Relaxed structures: Pmmn Ag3Sn(001) on Pnma ScAlO3(110)

3 cells of Ag3Sn(001) on 2 of ScAlO3(110), with [100] along [001]; the film is strained by +3.4% and −1.7% in the plane and −0.7% along its normal. The learned potential PET-MAD placed the film on the substrate, for up to three pairs of terminations. DFT then relaxed up to 6 Å on each side of the interface, with the rest of the substrate held and the rest of the film rigid, and the same atoms of each slab alone.

The interface (54 Ag, 36 Al, 108 O, 36 Sc and 18 Sn atoms), relaxed in r2SCAN+rVV10:
252
Lattice="4.9255 0 0 0 17.7632 0 0 0 48" pbc="T T F"
O 2.222 8.846 6.56
O 2.222 17.728 6.56
Sc 2.658 1.879 6.744
Sc 2.658 10.761 6.744
O 4.632 1.795 6.906
O 4.632 10.677 6.906
O 3.269 3.928 7.178
O 3.269 12.809 7.178
Al 4.838 3.369 7.9
Al 2.444 7.834 7.93
Al 4.838 12.251 7.9
Al 2.444 16.716 7.93
O 1.549 2.369 8.395
O 1.549 11.251 8.395
O 0.601 4.911 8.533
O 0.601 13.792 8.533
Sc 0.146 0.689 8.628
Sc 0.146 9.571 8.628
O 3.297 6.521 8.737
O 3.297 15.403 8.737
O 0.899 7.657 8.799
O 0.899 16.539 8.799
O 3.107 0.279 9.019
Sc 2.523 4.582 8.954
O 3.107 9.16 9.019
Sc 2.523 13.464 8.954
O 4.035 2.71 9.399
O 4.035 11.591 9.399
Al 4.898 6.27 9.708
Al 4.898 15.152 9.708
Al 2.482 1.861 9.981
Al 2.482 10.742 9.981
O 0.993 0.883 10.487
O 0.993 9.765 10.487
O 1.874 3.455 10.738
Sc 2.352 7.919 10.691
O 1.874 12.337 10.738
Sc 2.352 16.801 10.691
O 3.973 5.014 10.844
O 3.973 13.896 10.844
O 1.473 6.071 10.927
O 1.473 14.952 10.927
O 4.327 7.622 11.082
O 4.327 16.503 11.082
Sc 4.834 3.153 11.269
Sc 4.834 12.034 11.269
O 3.418 1.281 11.46
O 3.418 10.163 11.46
Al 2.46 4.788 11.933
Al 2.46 13.67 11.933
Al 4.923 0.325 11.989
Al 4.923 9.207 11.989
O 1.522 8.266 12.543
O 1.522 17.148 12.543
Sc 0.104 6.443 12.736
Sc 0.104 15.324 12.736
O 0.585 1.919 12.85
O 0.585 10.801 12.85
O 3.404 3.487 13.009
O 3.404 12.368 13.009
O 0.941 4.528 13.054
O 0.941 13.41 13.054
O 3.048 6.096 13.214
O 3.048 14.977 13.214
Sc 2.567 1.573 13.327
Sc 2.567 10.454 13.327
O 3.984 8.63 13.52
O 3.984 17.512 13.52
Al 0 3.24 14.088
Al 2.463 7.68 14.088
Al 0 12.121 14.088
Al 2.463 16.562 14.088
O 0.941 6.73 14.656
O 0.941 15.612 14.656
Sc 2.359 4.907 14.849
Sc 2.359 13.788 14.849
O 1.878 0.383 14.962
O 1.878 9.265 14.962
O 3.984 1.951 15.121
O 3.984 10.832 15.121
O 1.522 2.992 15.167
O 1.522 11.874 15.167
O 4.34 4.56 15.326
O 4.34 13.441 15.326
Sc 4.822 0.036 15.439
Sc 4.822 8.918 15.439
O 3.404 7.094 15.633
O 3.404 15.976 15.633
Al 2.463 1.703 16.2
Al 0 6.144 16.2
Al 2.463 10.585 16.2
Al 0 15.026 16.2
O 1.522 5.194 16.768
O 1.522 14.076 16.768
Sc 0.104 3.37 16.961
Sc 0.104 12.252 16.961
O 0.585 7.729 17.074
O 0.585 16.61 17.074
O 3.404 0.415 17.234
O 3.404 9.296 17.234
O 0.941 1.456 17.279
O 0.941 10.338 17.279
O 3.048 3.023 17.438
O 3.048 11.905 17.438
Sc 2.567 7.382 17.552
Sc 2.567 16.264 17.552
O 3.984 5.558 17.745
O 3.984 14.44 17.745
Al 0 0.167 18.312
Al 2.463 4.608 18.312
Al 0 9.049 18.312
Al 2.463 13.49 18.312
O 0.941 3.658 18.88
O 0.941 12.54 18.88
Sc 2.359 1.834 19.073
Sc 2.359 10.716 19.073
O 1.878 6.193 19.187
O 1.878 15.074 19.187
O 3.984 7.76 19.346
O 3.984 16.642 19.346
O 1.522 8.802 19.391
O 1.522 17.683 19.391
O 4.34 1.488 19.551
O 4.34 10.369 19.551
Sc 4.822 5.846 19.664
Sc 4.822 14.727 19.664
O 3.404 4.022 19.857
O 3.404 12.904 19.857
Al 0.004 3.082 20.424
Al 0.002 11.96 20.411
Al 2.465 7.5 20.468
Al 2.464 16.382 20.46
O 1.51 11.013 20.948
O 1.511 2.131 20.957
Sc 0.088 0.257 21.138
Sc 0.085 9.136 21.134
O 0.606 4.67 21.307
O 0.596 13.547 21.314
O 3.448 6.216 21.454
O 3.445 15.101 21.47
O 0.952 7.273 21.562
O 0.953 16.153 21.554
Sc 2.573 4.36 21.704
O 3.048 8.832 21.666
Sc 2.57 13.236 21.714
O 3.048 17.716 21.663
O 3.934 2.513 21.941
O 3.933 11.393 21.91
Al 2.444 10.423 22.438
Al 2.436 1.543 22.452
Al 0.02 6.026 22.684
Al 0.024 14.884 22.688
O 0.889 0.684 23.011
O 0.885 9.576 23.001
O 1.8 3.137 23.415
O 1.835 12.019 23.378
Sc 2.396 16.563 23.402
O 4.023 4.644 23.535
Sc 2.379 7.718 23.453
O 4.029 13.509 23.586
O 1.616 5.767 23.69
O 1.625 14.633 23.66
Sc 4.744 2.714 23.834
Sc 4.795 11.596 23.761
O 4.317 16.233 23.847
O 4.307 7.371 23.859
O 3.384 0.99 24.04
O 3.373 9.893 24.027
Al 2.513 4.463 24.439
Al 0.063 0.006 24.489
Al 0.049 8.924 24.5
Al 2.496 13.338 24.475
O 1.601 8.346 25.216
O 1.626 17.18 25.19
O 0.333 10.551 25.443
O 0.357 1.59 25.501
O 3.071 3.38 25.7
Sc 2.271 1.282 25.772
Sc 2.27 10.31 25.75
O 2.777 12.33 25.844
Sn 4.068 3.792 27.638
Sn 4.218 15.668 27.706
Ag 4.066 12.69 27.795
Ag 4.29 0.844 27.944
Ag 4.164 6.706 27.905
Sn 4.266 9.667 27.989
Ag 1.676 5.203 28.542
Ag 1.734 8.217 28.539
Ag 1.813 17.135 28.495
Ag 1.673 14.261 28.566
Ag 1.774 2.308 28.657
Ag 1.673 11.169 28.723
Ag 4.162 14.183 30.236
Ag 4.213 2.341 30.348
Ag 4.141 11.243 30.336
Ag 4.227 17.094 30.333
Ag 4.153 5.239 30.357
Ag 4.143 8.193 30.391
Sn 1.732 0.837 31.146
Ag 1.715 3.788 31.14
Sn 1.682 6.705 31.093
Sn 1.704 12.733 31.149
Ag 1.741 15.676 31.096
Ag 1.713 9.679 31.175
Ag 4.188 0.83 32.909
Sn 4.188 3.79 32.883
Ag 4.188 6.751 32.909
Sn 4.188 9.711 32.883
Ag 4.188 12.672 32.909
Sn 4.188 15.633 32.883
Ag 1.726 2.317 33.758
Ag 1.724 5.264 33.756
Ag 1.726 8.238 33.758
Ag 1.724 11.185 33.756
Ag 1.726 14.159 33.758
Ag 1.724 17.106 33.756
Ag 4.188 2.303 35.427
Ag 4.188 5.278 35.427
Ag 4.188 8.224 35.427
Ag 4.188 11.199 35.427
Ag 4.188 14.145 35.427
Ag 4.188 17.12 35.427
Sn 1.726 0.83 36.302
Ag 1.725 3.79 36.275
Sn 1.726 6.751 36.302
Ag 1.725 9.711 36.275
Sn 1.726 12.672 36.302
Ag 1.725 15.632 36.275
Sn 4.188 3.791 38.004
Sn 4.188 9.713 38.004
Sn 4.188 15.633 38.004
Ag 4.185 0.83 38.06
Ag 4.185 6.751 38.06
Ag 4.185 12.672 38.06
Ag 1.726 2.284 38.861
Ag 1.722 5.298 38.862
Ag 1.726 8.205 38.861
Ag 1.722 11.219 38.862
Ag 1.726 14.126 38.861
Ag 1.722 17.14 38.862
Ag 4.19 2.284 40.602
Ag 4.193 5.298 40.601
Ag 4.19 8.205 40.602
Ag 4.193 11.219 40.601
Ag 4.19 14.126 40.602
Ag 4.193 17.14 40.601
Ag 1.728 3.791 41.256
Ag 1.728 9.712 41.256
Ag 1.728 15.633 41.256
Sn 1.728 0.833 41.485
Sn 1.728 6.754 41.485
Sn 1.728 12.675 41.485

The strained slab of Pmmn Ag3Sn(001) alone (54 Ag and 18 Sn atoms), relaxed in r2SCAN+rVV10:
72
Lattice="4.9255 0 0 0 17.7632 0 0 0 26.88" pbc="T T F"
Sn 4.172 3.832 6.632
Sn 4.17 9.752 6.632
Sn 4.171 15.674 6.632
Ag 4.171 0.871 6.809
Ag 4.17 6.792 6.809
Ag 4.169 12.713 6.809
Ag 1.708 2.392 7.43
Ag 1.708 5.272 7.43
Ag 1.707 8.313 7.43
Ag 1.707 11.193 7.43
Ag 1.707 14.234 7.43
Ag 1.708 17.114 7.43
Ag 4.167 2.379 9.187
Ag 4.168 5.285 9.187
Ag 4.169 8.3 9.187
Ag 4.168 11.206 9.187
Ag 4.167 14.221 9.187
Ag 4.168 17.127 9.187
Sn 1.704 0.872 9.957
Ag 1.704 3.832 9.98
Sn 1.704 6.793 9.956
Ag 1.705 9.753 9.979
Sn 1.704 12.714 9.956
Ag 1.704 15.674 9.98
Sn 4.166 3.832 11.728
Sn 4.166 9.753 11.728
Sn 4.166 15.674 11.728
Ag 4.165 0.872 11.754
Ag 4.165 6.793 11.754
Ag 4.165 12.714 11.754
Ag 1.704 2.359 12.603
Ag 1.701 5.306 12.601
Ag 1.704 8.28 12.603
Ag 1.701 11.227 12.601
Ag 1.704 14.201 12.603
Ag 1.701 17.148 12.601
Ag 4.165 2.345 14.272
Ag 4.165 5.319 14.272
Ag 4.165 8.266 14.272
Ag 4.165 11.241 14.272
Ag 4.165 14.187 14.272
Ag 4.165 17.162 14.272
Sn 1.703 0.871 15.146
Ag 1.702 3.832 15.12
Sn 1.703 6.792 15.146
Ag 1.702 9.753 15.12
Sn 1.703 12.713 15.146
Ag 1.702 15.674 15.12
Sn 4.165 3.833 16.849
Sn 4.165 9.754 16.849
Sn 4.165 15.675 16.849
Ag 4.162 0.872 16.904
Ag 4.162 6.793 16.904
Ag 4.162 12.714 16.904
Ag 1.704 2.325 17.706
Ag 1.7 5.34 17.707
Ag 1.704 8.246 17.706
Ag 1.7 11.261 17.707
Ag 1.704 14.167 17.706
Ag 1.7 17.182 17.707
Ag 4.168 2.326 19.447
Ag 4.17 5.34 19.446
Ag 4.168 8.247 19.447
Ag 4.17 11.261 19.446
Ag 4.168 14.168 19.447
Ag 4.17 17.182 19.446
Ag 1.706 3.833 20.1
Ag 1.706 9.754 20.1
Ag 1.706 15.675 20.1
Sn 1.706 0.875 20.33
Sn 1.706 6.796 20.33
Sn 1.706 12.717 20.33

The interface (54 Ag, 36 Al, 108 O, 36 Sc and 18 Sn atoms), relaxed in r2SCAN+rVV10:
252
Lattice="4.9255 0 0 0 17.7632 0 0 0 48" pbc="T T F"
O 1.853 6.829 6.59
O 1.853 15.71 6.59
O 4.201 8.263 7.033
O 4.201 17.145 7.033
Sc 0.083 6.394 7.083
Sc 0.083 15.276 7.083
O 3.869 4.434 7.18
O 3.869 13.315 7.18
Al 2.651 7.757 7.841
Al 2.651 16.639 7.841
Al 0.103 3.493 8.075
Al 0.103 12.374 8.075
O 1.282 2.21 8.186
O 1.282 11.092 8.186
Sc 0.035 0.516 8.561
Sc 0.035 9.398 8.561
O 0.82 5.021 8.691
O 0.82 13.903 8.691
O 3.518 6.539 8.9
O 3.518 15.421 8.9
O 2.977 0.311 9.034
Sc 2.766 4.671 8.997
O 1.039 7.615 8.955
O 2.977 9.193 9.034
Sc 2.766 13.552 8.997
O 1.039 16.497 8.955
O 3.895 2.799 9.29
O 3.895 11.681 9.29
Al 2.361 1.868 9.855
Al 2.361 10.749 9.855
Al 0.09 6.303 9.966
Al 0.09 15.184 9.966
O 0.885 0.933 10.499
O 0.885 9.815 10.499
O 1.83 3.464 10.694
Sc 2.368 8.005 10.719
O 1.83 12.346 10.694
Sc 2.368 16.886 10.719
O 4.013 4.973 10.911
O 4.013 13.855 10.911
O 1.533 6.104 11.073
O 1.533 14.986 11.073
O 4.342 7.624 11.165
O 4.342 16.506 11.165
Sc 4.799 3.058 11.282
Sc 4.799 11.94 11.282
O 3.37 1.282 11.456
O 3.37 10.164 11.456
Al 4.916 0.327 12.034
Al 2.453 4.769 11.991
Al 4.916 9.209 12.034
Al 2.453 13.651 11.991
O 1.522 8.266 12.595
O 1.522 17.148 12.595
Sc 0.104 6.443 12.788
Sc 0.104 15.324 12.788
O 0.585 1.919 12.902
O 0.585 10.801 12.902
O 3.404 3.487 13.061
O 0.941 4.528 13.106
O 3.404 12.368 13.061
O 0.941 13.41 13.106
O 3.048 6.096 13.266
O 3.048 14.977 13.266
Sc 2.567 1.573 13.379
Sc 2.567 10.454 13.379
O 3.984 8.63 13.572
O 3.984 17.512 13.572
Al 0 3.24 14.14
Al 2.463 7.68 14.14
Al 0 12.121 14.14
Al 2.463 16.562 14.14
O 0.941 6.73 14.708
O 0.941 15.612 14.708
Sc 2.359 4.907 14.901
Sc 2.359 13.788 14.901
O 1.878 0.383 15.014
O 1.878 9.265 15.014
O 3.984 1.951 15.173
O 1.522 2.992 15.219
O 3.984 10.832 15.173
O 1.522 11.874 15.219
O 4.34 4.56 15.378
O 4.34 13.441 15.378
Sc 4.822 0.036 15.491
Sc 4.822 8.918 15.491
O 3.404 7.094 15.684
O 3.404 15.976 15.684
Al 2.463 1.703 16.252
Al 0 6.144 16.252
Al 2.463 10.585 16.252
Al 0 15.026 16.252
O 1.522 5.194 16.82
O 1.522 14.076 16.82
Sc 0.104 3.37 17.013
Sc 0.104 12.252 17.013
O 0.585 7.729 17.126
O 0.585 16.61 17.126
O 3.404 0.415 17.286
O 0.941 1.456 17.331
O 3.404 9.296 17.286
O 0.941 10.338 17.331
O 3.048 3.023 17.49
O 3.048 11.905 17.49
Sc 2.567 7.382 17.604
Sc 2.567 16.264 17.604
O 3.984 5.558 17.797
O 3.984 14.44 17.797
Al 0 0.167 18.364
Al 2.463 4.608 18.364
Al 0 9.049 18.364
Al 2.463 13.49 18.364
O 0.941 3.658 18.932
O 0.941 12.54 18.932
Sc 2.359 1.834 19.125
Sc 2.359 10.716 19.125
O 1.878 6.193 19.239
O 1.878 15.074 19.239
O 3.984 7.76 19.398
O 1.522 8.802 19.443
O 3.984 16.642 19.398
O 1.522 17.683 19.443
O 4.34 1.488 19.602
O 4.34 10.369 19.602
Sc 4.822 5.846 19.716
Sc 4.822 14.727 19.716
O 3.404 4.022 19.909
O 3.404 12.904 19.909
Al 0.007 3.073 20.471
Al 2.46 7.52 20.511
Al 0.008 11.957 20.474
Al 2.463 16.396 20.506
O 1.553 2.119 21.044
O 1.553 11.001 21.048
Sc 0.118 0.339 21.228
Sc 0.111 9.231 21.234
O 0.567 4.659 21.346
O 0.573 13.543 21.34
O 3.371 6.195 21.453
O 3.378 15.085 21.462
O 0.888 7.311 21.59
O 0.898 16.192 21.584
Sc 2.544 4.272 21.76
O 3.081 8.812 21.811
Sc 2.549 13.154 21.775
O 3.089 17.695 21.808
O 4.034 2.454 22.002
O 4.038 11.33 22.005
Al 2.552 1.523 22.646
Al 4.806 5.982 22.576
Al 4.823 14.856 22.579
Al 2.551 10.408 22.658
O 1.025 0.586 23.21
O 1.014 9.473 23.219
O 1.905 3.07 23.447
O 3.825 4.642 23.505
Sc 2.176 7.623 23.477
O 1.909 11.959 23.46
O 3.842 13.52 23.491
Sc 2.207 16.489 23.458
O 1.381 5.761 23.606
O 1.405 14.645 23.597
Sc 4.844 2.874 23.937
O 4.107 7.252 23.892
O 4.146 16.145 23.892
Sc 4.848 11.758 23.953
O 3.64 1.175 24.298
O 3.624 10.048 24.295
Al 4.832 8.796 24.489
Al 4.853 17.685 24.488
Al 2.236 4.497 24.567
Al 2.252 13.396 24.597
O 1.139 7.868 25.322
O 1.188 16.794 25.335
O 0.693 4.054 25.433
O 0.695 12.948 25.436
Sc 4.914 5.955 25.587
Sc 4.887 14.815 25.62
O 3.006 5.393 25.862
O 3.042 14.309 25.852
Sn 2.134 17.166 27.635
Ag 2.225 8.255 27.787
Sn 2.226 11.175 27.83
Ag 2.203 2.329 27.879
Sn 2.332 5.322 27.92
Ag 2.166 14.197 27.968
Ag 4.644 0.839 28.41
Ag 4.696 3.798 28.547
Ag 4.737 6.762 28.526
Ag 4.677 9.76 28.453
Ag 4.66 12.666 28.538
Ag 4.667 15.714 28.523
Ag 2.156 0.842 30.313
Ag 2.163 3.788 30.341
Ag 2.179 9.72 30.295
Ag 2.159 12.676 30.308
Ag 2.178 15.71 30.309
Ag 2.197 6.798 30.356
Sn 4.618 2.318 31.066
Ag 4.639 5.29 31.115
Sn 4.654 8.239 31.064
Ag 4.62 11.196 31.066
Sn 4.611 14.207 31.064
Ag 4.618 17.163 31.052
Sn 2.156 5.295 32.843
Sn 2.156 11.216 32.843
Sn 2.156 17.137 32.843
Ag 2.155 2.334 32.869
Ag 2.155 8.255 32.869
Ag 2.155 14.176 32.869
Ag 4.617 0.847 33.716
Ag 4.619 3.821 33.718
Ag 4.617 6.768 33.716
Ag 4.619 9.742 33.718
Ag 4.617 12.689 33.716
Ag 4.619 15.663 33.718
Ag 2.155 0.861 35.388
Ag 2.155 3.807 35.387
Ag 2.155 6.782 35.388
Ag 2.155 9.728 35.387
Ag 2.155 12.703 35.388
Ag 2.155 15.649 35.387
Ag 4.618 5.294 36.235
Ag 4.618 11.216 36.235
Ag 4.618 17.137 36.235
Sn 4.618 2.334 36.262
Sn 4.618 8.255 36.262
Sn 4.618 14.176 36.262
Ag 2.152 2.334 38.02
Sn 2.155 5.296 37.964
Ag 2.152 8.255 38.02
Sn 2.155 11.217 37.964
Ag 2.152 14.176 38.02
Sn 2.155 17.138 37.964
Ag 4.615 0.881 38.822
Ag 4.619 3.788 38.821
Ag 4.615 6.802 38.822
Ag 4.619 9.709 38.821
Ag 4.615 12.723 38.822
Ag 4.619 15.63 38.821
Ag 2.16 0.881 40.561
Ag 2.158 3.788 40.562
Ag 2.16 6.802 40.561
Ag 2.158 9.709 40.562
Ag 2.16 12.723 40.561
Ag 2.158 15.63 40.562
Ag 4.621 5.295 41.216
Ag 4.621 11.216 41.216
Ag 4.621 17.137 41.216
Sn 4.621 2.337 41.445
Sn 4.621 8.258 41.445
Sn 4.621 14.179 41.445
